Relaxed surfaces of Sn3Pb (P-4m2)

Miller indices refer to the conventional cell with roughly a = 4.5 Å, c = 6.3 Å. A slab's termination, or an adsorbate's site, needn't be the most stable one. Unless it was free, the lattice is the bulk crystal's, which may come from another functional.

A (001) slab (4 Pb and 12 Sn atoms), relaxed in r2SCAN+rVV10:
16
Lattice="6.6172 0 0 0 6.6172 0 0 0 27.7011" pbc="T T F"
Sn 5.509 2.201 8.685
Sn 1.108 4.416 8.685
Pb 3.309 0 9.633
Sn 0 0 10.372
Sn 3.309 3.309 10.372
Sn 1.768 1.54 12.107
Sn 4.849 5.077 12.107
Pb 0 3.309 13.627
Pb 3.309 0 14.074
Sn 5.077 1.768 15.594
Sn 1.54 4.849 15.594
Sn 0 0 17.329
Sn 3.309 3.309 17.329
Pb 0 3.309 18.068
Sn 2.201 1.108 19.016
Sn 4.416 5.509 19.016

A (110) slab (10 Pb and 30 Sn atoms), relaxed in r2SCAN+rVV10:
40
Lattice="6.6172 0 0 0 13.2811 0 0 0 30.9631" pbc="T T F"
Sn 0.223 0.692 7.611
Pb 5.094 3.216 7.762
Sn 1.446 7.392 8.519
Sn 2.66 1.717 8.825
Sn 6.02 5.47 9.602
Sn 5.93 12.085 9.571
Pb 0.206 9.436 10.354
Pb 0.344 2.627 10.455
Sn 3.48 6.636 10.485
Sn 3.523 13.064 10.715
Sn 1.459 5.226 11.924
Sn 1.471 11.603 12.051
Sn 4.796 8.455 12.218
Sn 4.939 1.578 12.365
Pb 3.118 3.46 13.665
Sn 6.506 6.778 13.758
Sn 0.029 13.249 13.927
Pb 3.176 10.099 13.962
Sn 4.925 5.031 15.345
Sn 1.768 1.601 15.45
Sn 1.541 8.241 15.513
Sn 5.001 11.671 15.618
Pb 0.132 3.458 17.001
Sn 3.279 6.609 17.036
Sn 3.42 0.137 17.205
Pb 0.19 10.101 17.298
Sn 4.987 8.219 18.599
Sn 5.13 1.814 18.745
Sn 1.838 4.963 18.912
Sn 1.85 11.867 19.039
Sn 6.403 6.423 20.248
Pb 2.964 9.268 20.508
Sn 6.446 13.277 20.478
Pb 3.103 2.795 20.609
Sn 3.996 5.444 21.392
Sn 3.906 12.111 21.361
Sn 0.648 8.358 22.138
Sn 1.862 0.751 22.444
Pb 4.832 9.857 23.201
Sn 3.085 7.332 23.352

A (201) slab (14 Pb and 42 Sn atoms), relaxed in r2SCAN+rVV10 with the first 26 atoms held:
56
Lattice="9.3582 0 0 0 14.0812 0 0 0 29.8662" pbc="T T F"
Pb 2.34 0.799 11.623
Pb 7.019 0.799 11.623
Sn 0 2.405 12.189
Sn 4.679 2.405 12.189
Sn 0 10.972 12.727
Sn 4.679 10.972 12.727
Sn 2.34 12.497 13.264
Sn 7.019 12.497 13.264
Pb 2.34 7.063 13.83
Pb 7.019 7.063 13.83
Sn 0 8.669 14.396
Sn 4.679 8.669 14.396
Sn 0 3.154 14.933
Sn 4.679 3.154 14.933
Sn 2.34 4.679 15.471
Sn 7.019 4.679 15.471
Pb 2.34 13.326 16.036
Pb 7.019 13.326 16.036
Sn 0 0.851 16.602
Sn 4.679 0.851 16.602
Sn 0 9.417 17.14
Sn 4.679 9.417 17.14
Sn 2.34 10.942 17.677
Sn 7.019 10.942 17.677
Pb 2.34 5.508 18.243
Pb 7.019 5.508 18.243
Sn 5.565 3.276 8.01
Sn 8.472 3.276 8.01
Pb 2.34 3.431 8.167
Sn 2.34 0.436 8.675
Sn 7.019 0.532 8.661
Pb 2.34 8.701 8.851
Pb 7.019 8.666 8.853
Sn 4.694 12.919 9.1
Sn 9.343 12.919 9.1
Sn 4.699 10.146 10.005
Sn 9.339 10.146 10.005
Sn 4.735 4.705 10.479
Sn 9.302 4.705 10.479
Sn 2.34 6.414 10.886
Sn 7.019 6.479 10.943
Sn 4.706 7.148 18.812
Sn 9.331 7.148 18.812
Sn 0.105 2.039 19.26
Sn 4.574 2.039 19.26
Sn 7.019 3.307 20.128
Sn 0.182 13.427 20.186
Sn 4.497 13.427 20.186
Sn 2.34 3.494 20.426
Pb 7.019 11.966 20.472
Pb 2.34 11.506 20.649
Sn 2.34 8.36 20.752
Sn 7.019 9.096 21.246
Sn 4.914 7.251 21.729
Sn 9.123 7.251 21.729
Pb 7.019 5.134 22.568
